Relaxed structures from a DFT study of these cases:
- MoCl5 adsorbed on a full inhibitor layer of dichlorodimethylsilane (bound by SiMe2Cl2 + H* → SiC2H6Cl* + HCl; 3.6 per nm²) on amorphous Al2O3 with 7.2 OH per nm²
- the reaction O-[C2H6ClSi]* + MoCl5 → O-MoCl4* + [C2H6ClSi]Cl at a full inhibitor layer of dichlorodimethylsilane (bound by SiMe2Cl2 + H* → SiC2H6Cl* + HCl; 3.6 per nm²) on amorphous Al2O3 with 7.2 OH per nm²
- the reaction MoCl5 → MoCl4* + Cl* at a full inhibitor layer of dichlorodimethylsilane (bound by SiMe2Cl2 + H* → SiC2H6Cl* + HCl; 3.6 per nm²) on amorphous Al2O3 with 7.2 OH per nm²
- the reaction O-H* + MoCl5 → O-MoCl4* + HCl at a full inhibitor layer of dichlorodimethylsilane (bound by SiMe2Cl2 + H* → SiC2H6Cl* + HCl; 3.6 per nm²) on amorphous Al2O3 with 7.2 OH per nm²
- MoCl5 adsorbed on a full inhibitor layer of dichlorodimethylsilane (bound by SiMe2Cl2 + H* → SiC2H6Cl* + HCl; 3.6 per nm²), less one molecule per cell, on amorphous Al2O3 with 7.2 OH per nm²
- the reaction O-H* + MoCl5 → O-MoCl4* + HCl at a full inhibitor layer of dichlorodimethylsilane (bound by SiMe2Cl2 + H* → SiC2H6Cl* + HCl; 3.6 per nm²), less one molecule per cell, on amorphous Al2O3 with 7.2 OH per nm²
- the reaction MoCl5 → MoCl4* + Cl* at a full inhibitor layer of dichlorodimethylsilane (bound by SiMe2Cl2 + H* → SiC2H6Cl* + HCl; 3.6 per nm²), less one molecule per cell, on amorphous Al2O3 with 7.2 OH per nm²
- the reaction O-[C2H6ClSi]* + MoCl5 → O-MoCl4* + [C2H6ClSi]Cl at a full inhibitor layer of dichlorodimethylsilane (bound by SiMe2Cl2 + H* → SiC2H6Cl* + HCl; 3.6 per nm²), less one molecule per cell, on amorphous Al2O3 with 7.2 OH per nm²

They can include metastable forms and reference structures, such as a clean host or a free molecule. Learned potentials proposed many of the starting structures, and made any amorphous part.

A slab (Al36C8Cl9H34MoO61Si4, net moment 1 μB), relaxed in r2SCAN+rVV10 with the first 52 atoms held:
153
Lattice="10.3634 0 0 -0.0736 10.699 0 0 0 30" pbc="T T F"
H 0.559 4.656 6
H 9.607 0.713 6.199
H 5.632 10.403 6.731
O 0.467 5.129 6.829
O 9.748 10.666 6.761
H 9.216 6.821 7.071
O 5.081 10.394 7.52
H 5.85 3.325 7.611
H 1.074 0.032 7.696
O 8.667 6.339 7.703
O 9.895 2.857 7.856
O 7.309 9.059 7.923
O 7.394 1.112 8.008
O 5.21 2.731 8.013
O 2.407 3.369 8.13
Al 9.449 4.684 8.081
Al 1.776 5.05 8.104
O 2.843 6.349 8.106
Al 8.641 10.293 8.097
O 1.708 0.529 8.281
Al 1.059 2.227 8.485
Al 5.694 1.061 8.626
O 7.882 4.029 8.639
O 9.609 8.793 8.656
Al 8.473 2.212 8.85
Al 5.698 9.097 8.78
Al 8.071 7.672 8.858
O 3.776 9.044 9.201
Al 3.864 3.176 9.336
O 0.419 4.942 9.326
O 9.387 0.712 9.424
Al 3.141 7.388 9.432
O 4.031 1.361 9.509
O 6.329 7.542 9.528
Al 2.936 10.63 9.5
O 5.972 10.427 9.972
Al 6.879 4.149 10.114
O 0.801 2.328 10.245
O 5.134 4.168 10.174
Al 10.305 8.272 10.16
O 1.593 7.613 10.329
O 9.011 7.104 10.36
O 7.605 2.534 10.503
O 2.728 4.054 10.619
Al 0.226 0.58 10.739
O 4.096 6.629 10.674
Al 0.954 4.024 10.781
O 1.936 10.629 10.955
O 7.274 5.504 11.122
Al 5.875 6.843 11.183
O 9.971 9.604 11.252
Al 4.009 4.947 11.604
Al 5.87 10.106 11.642
Al 8.892 5.925 11.699
O 10.066 4.542 11.948
Al 7.998 1.801 12.088
Al 1.996 7.274 12.084
O 9.719 1.299 12.225
O 6.368 8.462 12.234
O 4.376 10.539 12.508
O 6.866 0.535 12.589
O 2.491 5.655 12.579
O 5.239 5.961 12.608
O 0.285 7.431 12.657
Al 2.537 10.392 12.689
O 4.492 3.578 12.766
Al 10.095 9.131 12.898
O 7.593 3.113 13.149
O 2.732 8.541 13.078
O 2.296 1.416 13.313
O 8.628 5.921 13.493
O 0.87 10.231 13.552
Al 0.348 1.204 13.752
Al 3.515 2.529 13.762
Al 6.003 3.345 13.759
Al 9.724 4.337 13.811
Al 7.1 8.565 13.935
Al 5.391 0.228 14.033
O 8.84 8.594 13.958
Al 2.272 5.402 14.322
Al 5.15 6.178 14.304
O 0.246 2.876 14.379
Al 9.959 7.042 14.432
O 5.072 1.907 14.466
O 0.565 5.509 14.519
H 1.66 3.335 14.823
O 2.614 3.707 14.76
O 6.506 7.161 14.788
O 6.034 4.725 14.887
O 3.516 6.574 14.873
O 3.948 9.93 14.931
O 6.675 10.069 14.868
Al 2.832 8.342 14.954
O 9.4 0.878 15.055
Al 7.651 5.604 15.054
O 0.991 8.015 15.188
O 8.655 4.125 15.304
Al 9.343 2.564 15.818
Al 8.049 0.109 15.89
O 8.837 6.721 15.865
H 4.027 10.097 15.887
H 0.888 8.117 16.149
O 7.67 1.795 16.569
H 4.865 3.498 16.614
O 2.894 8.465 16.734
H 9.196 6.65 16.759
H 4.518 1.872 17.229
H 5.84 7.212 17.222
O 8.338 9.705 17.151
O 10.307 2.691 17.26
C 5.037 2.803 17.435
H 6.911 5.063 17.405
H 4.537 6.037 17.546
Si 6.843 2.642 17.729
Cl 1.918 4.958 17.655
H 8.55 4.499 17.831
C 5.035 6.939 17.91
C 7.489 4.364 18.017
Si 3.815 8.333 18.03
Cl 4.978 10.109 18.024
H 2.562 1.434 18.282
H 4.605 3.248 18.334
Si 0.873 3.278 18.423
Cl 10.138 7.587 18.411
H 0.537 10.657 18.544
Si 8.888 9.312 18.602
H 5.472 6.711 18.883
C 2.152 2.09 19.051
H 7.283 4.633 19.056
C 10.085 10.545 19.261
H 9.687 0.818 19.397
Cl 7.122 1.659 19.546
H 2.976 2.628 19.519
H 7.107 7.855 19.455
C 2.922 8.403 19.644
H 9.808 4.897 19.686
H 2.308 9.303 19.7
H 1.703 1.464 19.823
H 2.274 7.535 19.777
C 7.637 8.731 19.832
C 10.319 3.956 19.892
H 6.902 9.5 20.072
H 9.584 3.228 20.248
H 0.142 10.218 20.215
H 3.645 8.426 20.462
H 0.672 4.136 20.7
Cl 3.812 5.067 20.691
H 8.156 8.438 20.749
Cl 7.378 4.555 21.897
Cl 4.873 2.58 22.356
Mo 5.231 4.852 22.41
Cl 5.543 7.141 22.373
Cl 4.471 4.965 24.503

A slab (Al36C8Cl9H34MoO61Si4, net moment 1 μB), relaxed in r2SCAN+rVV10 with the first 52 atoms held:
153
Lattice="10.3634 0 0 -0.0736 10.699 0 0 0 30" pbc="T T F"
H 0.559 4.656 6
H 9.607 0.713 6.199
H 5.632 10.403 6.731
O 0.467 5.129 6.829
O 9.748 10.666 6.761
H 9.216 6.821 7.071
O 5.081 10.394 7.52
H 5.85 3.325 7.611
H 1.074 0.032 7.696
O 8.667 6.339 7.703
O 9.895 2.857 7.856
O 7.309 9.059 7.923
O 7.394 1.112 8.008
O 5.21 2.731 8.013
O 2.407 3.369 8.13
Al 9.449 4.684 8.081
Al 1.776 5.05 8.104
O 2.843 6.349 8.106
Al 8.641 10.293 8.097
O 1.708 0.529 8.281
Al 1.059 2.227 8.485
Al 5.694 1.061 8.626
O 7.882 4.029 8.639
O 9.609 8.793 8.656
Al 8.473 2.212 8.85
Al 5.698 9.097 8.78
Al 8.071 7.672 8.858
O 3.776 9.044 9.201
Al 3.864 3.176 9.336
O 0.419 4.942 9.326
O 9.387 0.712 9.424
Al 3.141 7.388 9.432
O 4.031 1.361 9.509
O 6.329 7.542 9.528
Al 2.936 10.63 9.5
O 5.972 10.427 9.972
Al 6.879 4.149 10.114
O 0.801 2.328 10.245
O 5.134 4.168 10.174
Al 10.305 8.272 10.16
O 1.593 7.613 10.329
O 9.011 7.104 10.36
O 7.605 2.534 10.503
O 2.728 4.054 10.619
Al 0.226 0.58 10.739
O 4.096 6.629 10.674
Al 0.954 4.024 10.781
O 1.936 10.629 10.955
O 7.274 5.504 11.122
Al 5.875 6.843 11.183
O 9.971 9.604 11.252
Al 4.009 4.947 11.604
Al 5.87 10.107 11.643
Al 8.892 5.926 11.698
O 10.065 4.542 11.947
Al 7.998 1.8 12.088
Al 1.998 7.276 12.085
O 9.72 1.299 12.225
O 6.368 8.462 12.231
O 4.377 10.537 12.516
O 6.869 0.532 12.591
O 2.492 5.655 12.577
O 5.239 5.959 12.607
O 0.287 7.433 12.657
Al 2.537 10.39 12.689
O 4.494 3.576 12.764
Al 10.095 9.132 12.898
O 7.593 3.111 13.149
O 2.734 8.54 13.083
O 2.298 1.414 13.315
O 8.628 5.924 13.492
O 0.871 10.23 13.551
Al 0.351 1.205 13.752
Al 3.516 2.527 13.759
Al 6.003 3.344 13.76
Al 9.724 4.339 13.808
Al 7.1 8.564 13.931
Al 5.39 0.225 14.04
O 8.84 8.597 13.958
Al 2.272 5.401 14.321
Al 5.15 6.175 14.303
O 0.245 2.878 14.377
Al 9.96 7.043 14.431
O 5.073 1.905 14.465
O 0.565 5.511 14.512
H 1.663 3.334 14.822
O 2.616 3.705 14.755
O 6.506 7.16 14.782
O 6.033 4.724 14.888
O 3.517 6.571 14.871
O 3.951 9.924 14.95
O 6.675 10.065 14.871
Al 2.834 8.336 14.962
O 9.409 0.876 15.058
Al 7.65 5.606 15.053
O 0.993 8.014 15.194
O 8.653 4.129 15.299
Al 9.34 2.568 15.812
Al 8.054 0.108 15.885
O 8.836 6.724 15.862
H 4.027 10.084 15.907
H 0.893 8.099 16.156
O 7.665 1.797 16.547
H 4.831 3.451 16.634
O 2.901 8.444 16.745
H 9.185 6.674 16.762
H 4.535 1.803 17.213
H 5.882 7.257 17.178
O 8.333 9.72 17.162
O 10.286 2.714 17.264
C 5.025 2.744 17.439
H 6.878 5.052 17.389
H 4.617 6.027 17.456
Cl 1.903 4.993 17.606
Si 6.837 2.631 17.715
H 8.516 4.502 17.84
C 5.088 6.93 17.854
C 7.453 4.359 18.009
Si 3.812 8.262 18.044
Cl 4.893 10.086 18.169
H 4.587 3.157 18.349
H 2.569 1.538 18.356
Si 0.835 3.353 18.414
Cl 10.138 7.594 18.401
H 0.603 10.629 18.528
Si 8.912 9.331 18.603
H 5.531 6.67 18.816
H 7.224 4.625 19.044
C 2.117 2.198 19.096
C 10.139 10.552 19.235
H 9.763 0.839 19.341
Cl 7.181 1.642 19.52
H 7.112 7.914 19.49
H 2.906 2.792 19.559
H 9.75 4.996 19.634
H 2.372 7.215 19.74
C 2.921 8.154 19.659
H 2.217 8.978 19.781
H 1.669 1.58 19.875
C 10.277 4.07 19.861
C 7.672 8.774 19.857
H 6.963 9.563 20.107
H 0.176 10.241 20.203
H 9.556 3.346 20.251
H 3.651 8.197 20.472
H 0.638 4.288 20.652
Cl 4.291 4.813 20.716
H 8.201 8.471 20.765
Cl 4.399 1.723 21.757
Cl 7.204 4.508 21.97
Mo 5.205 3.644 22.503
Cl 3.924 4.854 23.877
Cl 6.179 2.64 24.333

A slab (Al36C8Cl9H34MoO61Si4, net moment 1 μB), relaxed in r2SCAN+rVV10 with the first 52 atoms held:
153
Lattice="10.3634 0 0 -0.0736 10.699 0 0 0 30" pbc="T T F"
H 0.559 4.656 6
H 9.607 0.713 6.199
H 5.632 10.403 6.731
O 0.467 5.129 6.829
O 9.748 10.666 6.761
H 9.216 6.821 7.071
O 5.081 10.394 7.52
H 5.85 3.325 7.611
H 1.074 0.032 7.696
O 8.667 6.339 7.703
O 9.895 2.857 7.856
O 7.309 9.059 7.923
O 7.394 1.112 8.008
O 5.21 2.731 8.013
O 2.407 3.369 8.13
Al 9.449 4.684 8.081
Al 1.776 5.05 8.104
O 2.843 6.349 8.106
Al 8.641 10.293 8.097
O 1.708 0.529 8.281
Al 1.059 2.227 8.485
Al 5.694 1.061 8.626
O 7.882 4.029 8.639
O 9.609 8.793 8.656
Al 8.473 2.212 8.85
Al 5.698 9.097 8.78
Al 8.071 7.672 8.858
O 3.776 9.044 9.201
Al 3.864 3.176 9.336
O 0.419 4.942 9.326
O 9.387 0.712 9.424
Al 3.141 7.388 9.432
O 4.031 1.361 9.509
O 6.329 7.542 9.528
Al 2.936 10.63 9.5
O 5.972 10.427 9.972
Al 6.879 4.149 10.114
O 0.801 2.328 10.245
O 5.134 4.168 10.174
Al 10.305 8.272 10.16
O 1.593 7.613 10.329
O 9.011 7.104 10.36
O 7.605 2.534 10.503
O 2.728 4.054 10.619
Al 0.226 0.58 10.739
O 4.096 6.629 10.674
Al 0.954 4.024 10.781
O 1.936 10.629 10.955
O 7.274 5.504 11.122
Al 5.875 6.843 11.183
O 9.971 9.604 11.252
Al 4.009 4.947 11.604
Al 5.87 10.105 11.642
Al 8.892 5.925 11.698
O 10.065 4.543 11.946
Al 7.997 1.799 12.087
Al 1.998 7.276 12.085
O 9.719 1.298 12.226
O 6.37 8.462 12.233
O 4.377 10.538 12.513
O 6.869 0.53 12.591
O 2.493 5.656 12.577
O 5.24 5.96 12.607
O 0.287 7.434 12.658
Al 2.536 10.39 12.689
O 4.494 3.577 12.763
Al 10.094 9.132 12.898
O 7.593 3.112 13.147
O 2.733 8.541 13.083
O 2.298 1.413 13.314
O 8.629 5.924 13.492
O 0.869 10.23 13.553
Al 0.347 1.203 13.753
Al 3.517 2.526 13.757
Al 6.003 3.347 13.756
Al 9.725 4.339 13.808
Al 7.101 8.567 13.935
Al 5.391 0.226 14.038
O 8.841 8.596 13.958
Al 2.274 5.401 14.322
Al 5.152 6.178 14.303
O 0.245 2.876 14.376
Al 9.963 7.043 14.43
O 5.075 1.906 14.462
O 0.566 5.509 14.512
H 1.666 3.333 14.822
O 2.618 3.704 14.754
O 6.506 7.162 14.787
O 6.036 4.726 14.885
O 3.519 6.572 14.87
O 3.953 9.925 14.945
O 6.677 10.07 14.874
Al 2.836 8.337 14.961
O 9.4 0.878 15.061
Al 7.653 5.608 15.053
O 0.995 8.013 15.195
O 8.653 4.128 15.3
Al 9.345 2.57 15.813
Al 8.047 0.113 15.899
O 8.84 6.724 15.862
H 4.034 10.085 15.902
H 0.896 8.099 16.157
O 7.67 1.805 16.571
H 4.855 3.482 16.579
O 2.904 8.445 16.744
H 9.185 6.681 16.764
H 4.551 1.846 17.192
H 5.897 7.23 17.248
O 8.316 9.725 17.179
O 10.297 2.707 17.257
C 5.036 2.794 17.403
H 6.933 5.103 17.42
H 4.588 6.035 17.457
Cl 1.924 4.974 17.612
Si 6.839 2.676 17.706
H 8.561 4.502 17.844
C 5.067 6.918 17.888
C 7.496 4.384 18.022
Si 3.819 8.283 18.041
Cl 4.925 10.094 18.112
H 2.572 1.458 18.197
H 4.579 3.226 18.294
Si 0.889 3.296 18.398
Cl 10.1 7.585 18.431
Si 8.873 9.324 18.628
H 0.558 10.616 18.565
H 5.466 6.632 18.863
C 2.171 2.097 18.983
H 7.288 4.641 19.064
C 10.093 10.544 19.271
H 9.721 0.834 19.374
Cl 7.136 1.695 19.543
H 2.997 2.626 19.455
H 7.047 7.929 19.507
H 1.731 1.456 19.747
H 9.83 4.895 19.697
C 2.93 8.22 19.66
H 2.384 7.28 19.759
H 2.221 9.042 19.764
C 0.015 3.974 19.888
C 7.623 8.778 19.875
H 6.929 9.577 20.136
H 0.127 10.236 20.241
H 9.681 3.236 20.292
H 3.659 8.289 20.471
H 0.761 4.184 20.66
Cl 4.761 4.239 20.834
H 8.151 8.461 20.778
Cl 4.462 1.207 21.69
Cl 7.614 4.321 22.077
Mo 5.839 2.901 22.352
Cl 7.38 1.298 22.866
Cl 4.995 3.495 24.279

A slab (Al36C8Cl4H34O61Si4), relaxed in r2SCAN+rVV10 with the first 52 atoms held:
147
Lattice="10.3634 0 0 -0.0736 10.699 0 0 0 27.5" pbc="T T F"
H 0.559 4.656 6
H 9.607 0.713 6.199
H 5.632 10.403 6.731
O 0.467 5.129 6.829
O 9.748 10.666 6.761
H 9.216 6.821 7.071
O 5.081 10.394 7.52
H 5.85 3.325 7.611
H 1.074 0.032 7.696
O 8.667 6.339 7.703
O 9.895 2.857 7.856
O 7.309 9.059 7.923
O 7.394 1.112 8.008
O 5.21 2.731 8.013
O 2.407 3.369 8.13
Al 9.449 4.684 8.081
Al 1.776 5.05 8.104
O 2.843 6.349 8.106
Al 8.641 10.293 8.097
O 1.708 0.529 8.281
Al 1.059 2.227 8.485
Al 5.694 1.061 8.626
O 7.882 4.029 8.639
O 9.609 8.793 8.656
Al 8.473 2.212 8.85
Al 5.698 9.097 8.78
Al 8.071 7.672 8.858
O 3.776 9.044 9.201
Al 3.864 3.176 9.336
O 0.419 4.942 9.326
O 9.387 0.712 9.424
Al 3.141 7.388 9.432
O 4.031 1.361 9.509
O 6.329 7.542 9.528
Al 2.936 10.63 9.5
O 5.972 10.427 9.972
Al 6.879 4.149 10.114
O 0.801 2.328 10.245
O 5.134 4.168 10.174
Al 10.305 8.272 10.16
O 1.593 7.613 10.329
O 9.011 7.104 10.36
O 7.605 2.534 10.503
O 2.728 4.054 10.619
Al 0.226 0.58 10.739
O 4.096 6.629 10.674
Al 0.954 4.024 10.781
O 1.936 10.629 10.955
O 7.274 5.504 11.122
Al 5.875 6.843 11.183
O 9.971 9.604 11.252
Al 4.009 4.947 11.604
Al 5.87 10.106 11.642
Al 8.893 5.926 11.699
O 10.065 4.542 11.947
Al 7.998 1.801 12.088
Al 1.997 7.274 12.084
O 9.72 1.299 12.226
O 6.37 8.462 12.232
O 4.376 10.539 12.512
O 6.867 0.534 12.59
O 2.491 5.654 12.577
O 5.24 5.959 12.607
O 0.285 7.43 12.655
Al 2.536 10.391 12.688
O 4.495 3.576 12.764
Al 10.095 9.131 12.897
O 7.596 3.113 13.15
O 2.731 8.54 13.08
O 2.298 1.414 13.315
O 8.626 5.921 13.493
O 0.87 10.23 13.551
Al 0.349 1.205 13.753
Al 3.517 2.527 13.759
Al 6.005 3.344 13.759
Al 9.721 4.335 13.81
Al 7.1 8.564 13.934
Al 5.39 0.225 14.037
O 8.84 8.594 13.957
Al 2.271 5.401 14.32
Al 5.151 6.175 14.302
O 0.245 2.876 14.379
Al 9.959 7.041 14.43
O 5.074 1.904 14.464
O 0.564 5.508 14.513
H 1.668 3.335 14.829
O 2.619 3.706 14.757
O 6.506 7.16 14.786
O 6.034 4.724 14.888
O 3.517 6.571 14.868
O 3.952 9.921 14.943
O 6.676 10.068 14.869
Al 2.834 8.336 14.957
O 9.404 0.879 15.058
Al 7.651 5.604 15.055
O 0.993 8.013 15.189
O 8.653 4.126 15.307
Al 9.346 2.567 15.822
Al 8.052 0.11 15.889
O 8.837 6.723 15.865
H 4.036 10.081 15.9
H 0.892 8.098 16.151
O 7.673 1.793 16.571
H 4.855 3.462 16.611
O 2.899 8.44 16.74
H 9.194 6.665 16.761
O 8.342 9.707 17.149
H 4.528 1.827 17.211
H 5.883 7.205 17.235
O 10.31 2.706 17.265
C 5.03 2.764 17.43
H 6.891 5.046 17.417
H 4.571 6.019 17.453
Cl 1.917 4.989 17.622
Si 6.837 2.625 17.736
H 8.531 4.485 17.835
C 5.055 6.901 17.88
C 7.472 4.349 18.027
Si 3.818 8.276 18.033
Cl 4.942 10.074 18.09
H 4.581 3.195 18.326
H 2.598 1.545 18.384
Si 0.849 3.342 18.425
Cl 10.166 7.607 18.393
H 0.578 10.667 18.532
Si 8.915 9.326 18.594
H 5.46 6.619 18.854
C 2.131 2.196 19.123
H 7.274 4.616 19.068
C 10.116 10.566 19.238
H 9.718 0.842 19.353
H 7.105 7.904 19.443
Cl 7.121 1.643 19.55
H 2.915 2.778 19.61
H 9.779 5.006 19.628
C 2.941 8.236 19.658
H 2.385 7.303 19.774
C 7.669 8.751 19.832
H 2.243 9.067 19.758
H 1.673 1.567 19.886
C 10.275 4.065 19.859
H 6.966 9.541 20.093
H 9.527 3.359 20.229
H 0.159 10.255 20.203
H 3.678 8.305 20.462
H 0.622 4.257 20.668
H 8.191 8.427 20.736

A slab (Al36C6Cl8H29MoO61Si3, net moment 1 μB), relaxed in r2SCAN+rVV10 with the first 52 atoms held:
144
Lattice="10.3634 0 0 -0.0736 10.699 0 0 0 30" pbc="T T F"
H 0.559 4.656 6
H 9.607 0.713 6.199
H 5.632 10.403 6.731
O 0.467 5.129 6.829
O 9.748 10.666 6.761
H 9.216 6.821 7.071
O 5.081 10.394 7.52
H 5.85 3.325 7.611
H 1.074 0.032 7.696
O 8.667 6.339 7.703
O 9.895 2.857 7.856
O 7.309 9.059 7.923
O 7.394 1.112 8.008
O 5.21 2.731 8.013
O 2.407 3.369 8.13
Al 9.449 4.684 8.081
Al 1.776 5.05 8.104
O 2.843 6.349 8.106
Al 8.641 10.293 8.097
O 1.708 0.529 8.281
Al 1.059 2.227 8.485
Al 5.694 1.061 8.626
O 7.882 4.029 8.639
O 9.609 8.793 8.656
Al 8.473 2.212 8.85
Al 5.698 9.097 8.78
Al 8.071 7.672 8.858
O 3.776 9.044 9.201
Al 3.864 3.176 9.336
O 0.419 4.942 9.326
O 9.387 0.712 9.424
Al 3.141 7.388 9.432
O 4.031 1.361 9.509
O 6.329 7.542 9.528
Al 2.936 10.63 9.5
O 5.972 10.427 9.972
Al 6.879 4.149 10.114
O 0.801 2.328 10.245
O 5.134 4.168 10.174
Al 10.305 8.272 10.16
O 1.593 7.613 10.329
O 9.011 7.104 10.36
O 7.605 2.534 10.503
O 2.728 4.054 10.619
Al 0.226 0.58 10.739
O 4.096 6.629 10.674
Al 0.954 4.024 10.781
O 1.936 10.629 10.955
O 7.274 5.504 11.122
Al 5.875 6.843 11.183
O 9.971 9.604 11.252
Al 4.009 4.947 11.604
Al 5.881 10.115 11.64
Al 8.892 5.922 11.695
O 10.062 4.543 11.949
Al 8.005 1.812 12.09
Al 2.001 7.279 12.083
O 9.724 1.3 12.223
O 6.377 8.457 12.206
O 4.386 10.546 12.499
O 6.872 0.548 12.59
O 2.49 5.66 12.58
O 5.237 5.966 12.611
O 0.291 7.443 12.667
Al 2.548 10.395 12.693
O 4.513 3.576 12.767
Al 10.099 9.14 12.9
O 2.747 8.539 13.075
O 7.609 3.117 13.168
O 2.292 1.429 13.297
O 8.619 5.933 13.49
O 0.887 10.229 13.546
Al 0.362 1.209 13.746
Al 3.516 2.536 13.752
Al 6.012 3.34 13.789
Al 9.699 4.34 13.819
Al 7.096 8.53 13.891
Al 5.383 0.235 14.033
O 8.842 8.603 13.972
Al 2.26 5.417 14.326
Al 5.143 6.165 14.309
O 0.213 2.879 14.386
Al 9.959 7.05 14.432
O 5.063 1.911 14.489
O 0.549 5.516 14.513
O 2.588 3.713 14.714
H 1.628 3.341 14.762
O 6.514 7.146 14.776
O 6.645 10.007 14.819
O 6.022 4.723 14.909
O 3.514 6.585 14.874
O 3.875 10.006 14.898
O 9.449 0.832 15.036
Al 2.84 8.356 14.95
Al 7.636 5.615 15.059
O 1.01 8.013 15.207
O 8.628 4.149 15.33
Al 8.082 0.003 15.784
Al 9.237 2.539 15.799
H 3.868 10.245 15.84
O 8.848 6.719 15.899
H 0.887 8.113 16.167
O 7.632 1.67 16.336
H 1.986 1.189 16.475
H 9.33 6.395 16.669
O 2.985 8.516 16.729
H 3.328 2.293 16.845
H 6.911 2.017 16.873
O 8.387 9.632 17.071
H 6.051 7.353 17.171
C 2.447 1.803 17.258
O 10.12 2.738 17.291
H 4.732 6.173 17.422
Cl 1.843 4.978 17.48
C 5.224 7.064 17.823
Si 1.193 3.007 17.94
H 2.794 1.124 18.04
Si 3.973 8.425 17.977
Cl 5.076 10.262 17.97
Cl 5.489 3.363 18.149
Cl 0.001 7.712 18.373
H 0.641 0.108 18.529
Si 8.994 9.32 18.515
Cl 8.203 4.942 18.818
H 5.624 6.808 18.804
H 9.583 0.944 19.147
C 10.047 10.695 19.161
H 7.359 7.751 19.461
C 3.145 8.404 19.631
H 2.418 9.211 19.731
C 1.196 3.078 19.795
H 2.621 7.457 19.775
C 7.777 8.709 19.771
H 6.948 9.404 19.912
Mo 6.791 3.74 20.04
H 2.185 3.398 20.134
H 0.975 2.112 20.25
H 0.469 3.807 20.159
H 0.015 10.488 20.182
Cl 6.974 1.548 20.358
H 3.894 8.51 20.419
H 8.284 8.56 20.728
Cl 5.058 4.85 20.924
Cl 8.024 4.174 21.934

A slab (Al36C6Cl8H29MoO61Si3, net moment 1 μB), relaxed in r2SCAN+rVV10 with the first 52 atoms held:
144
Lattice="10.3634 0 0 -0.0736 10.699 0 0 0 30" pbc="T T F"
H 0.559 4.656 6
H 9.607 0.713 6.199
H 5.632 10.403 6.731
O 0.467 5.129 6.829
O 9.748 10.666 6.761
H 9.216 6.821 7.071
O 5.081 10.394 7.52
H 5.85 3.325 7.611
H 1.074 0.032 7.696
O 8.667 6.339 7.703
O 9.895 2.857 7.856
O 7.309 9.059 7.923
O 7.394 1.112 8.008
O 5.21 2.731 8.013
O 2.407 3.369 8.13
Al 9.449 4.684 8.081
Al 1.776 5.05 8.104
O 2.843 6.349 8.106
Al 8.641 10.293 8.097
O 1.708 0.529 8.281
Al 1.059 2.227 8.485
Al 5.694 1.061 8.626
O 7.882 4.029 8.639
O 9.609 8.793 8.656
Al 8.473 2.212 8.85
Al 5.698 9.097 8.78
Al 8.071 7.672 8.858
O 3.776 9.044 9.201
Al 3.864 3.176 9.336
O 0.419 4.942 9.326
O 9.387 0.712 9.424
Al 3.141 7.388 9.432
O 4.031 1.361 9.509
O 6.329 7.542 9.528
Al 2.936 10.63 9.5
O 5.972 10.427 9.972
Al 6.879 4.149 10.114
O 0.801 2.328 10.245
O 5.134 4.168 10.174
Al 10.305 8.272 10.16
O 1.593 7.613 10.329
O 9.011 7.104 10.36
O 7.605 2.534 10.503
O 2.728 4.054 10.619
Al 0.226 0.58 10.739
O 4.096 6.629 10.674
Al 0.954 4.024 10.781
O 1.936 10.629 10.955
O 7.274 5.504 11.122
Al 5.875 6.843 11.183
O 9.971 9.604 11.252
Al 4.009 4.947 11.604
Al 5.88 10.115 11.641
Al 8.891 5.923 11.696
O 10.063 4.545 11.949
Al 8.004 1.811 12.09
Al 2.002 7.279 12.084
O 9.723 1.299 12.222
O 6.378 8.457 12.206
O 4.385 10.546 12.5
O 6.871 0.547 12.59
O 2.49 5.66 12.58
O 5.238 5.965 12.611
O 0.292 7.444 12.669
Al 2.547 10.395 12.691
O 4.513 3.576 12.768
Al 10.099 9.141 12.9
O 2.747 8.539 13.076
O 7.607 3.115 13.168
O 2.293 1.428 13.297
O 8.62 5.935 13.491
O 0.886 10.229 13.546
Al 0.363 1.21 13.745
Al 3.516 2.534 13.751
Al 6.011 3.341 13.79
Al 9.702 4.344 13.818
Al 7.096 8.531 13.893
Al 5.383 0.234 14.034
O 8.842 8.605 13.972
Al 2.261 5.415 14.327
Al 5.144 6.164 14.309
O 0.213 2.881 14.381
Al 9.961 7.052 14.434
O 5.063 1.91 14.489
O 0.55 5.518 14.515
O 2.586 3.711 14.713
H 1.625 3.339 14.756
O 6.512 7.148 14.776
O 6.648 10.009 14.822
O 6.023 4.723 14.911
O 3.515 6.582 14.872
O 3.881 10.001 14.903
O 9.448 0.836 15.035
Al 2.845 8.354 14.952
Al 7.638 5.616 15.059
O 1.013 8.015 15.212
O 8.629 4.15 15.327
Al 8.084 0.005 15.786
Al 9.24 2.542 15.795
H 3.883 10.234 15.846
O 8.845 6.726 15.894
H 0.894 8.108 16.172
O 7.636 1.672 16.344
H 1.979 1.139 16.556
H 9.313 6.453 16.691
O 2.997 8.503 16.731
H 3.307 2.288 16.817
H 6.916 2.015 16.884
O 8.395 9.632 17.071
H 6.06 7.331 17.175
C 2.454 1.802 17.288
O 10.136 2.744 17.278
H 4.746 6.151 17.444
Cl 1.867 4.98 17.478
C 5.237 7.047 17.833
Si 1.198 3.018 17.945
Si 3.983 8.41 17.98
Cl 5.084 10.249 17.973
H 2.846 1.173 18.091
Cl 5.45 3.271 18.234
Cl -0.013 7.7 18.383
H 0.659 0.105 18.527
Si 9 9.327 18.517
Cl 8.165 4.85 18.736
H 5.642 6.802 18.815
H 9.594 0.952 19.109
C 10.131 0.004 19.15
H 7.335 7.797 19.476
C 3.15 8.392 19.631
H 2.42 9.196 19.725
C 1.158 3.116 19.799
H 2.629 7.443 19.779
C 7.779 8.744 19.782
H 6.971 9.46 19.933
Mo 6.792 3.724 20.075
H 0.447 3.88 20.123
H 2.146 3.407 20.163
H 0.012 10.516 20.179
H 0.887 2.169 20.265
H 3.896 8.505 20.422
Cl 7.011 1.559 20.505
H 8.294 8.582 20.732
Cl 5.07 4.842 20.967
Cl 8.097 4.323 21.873
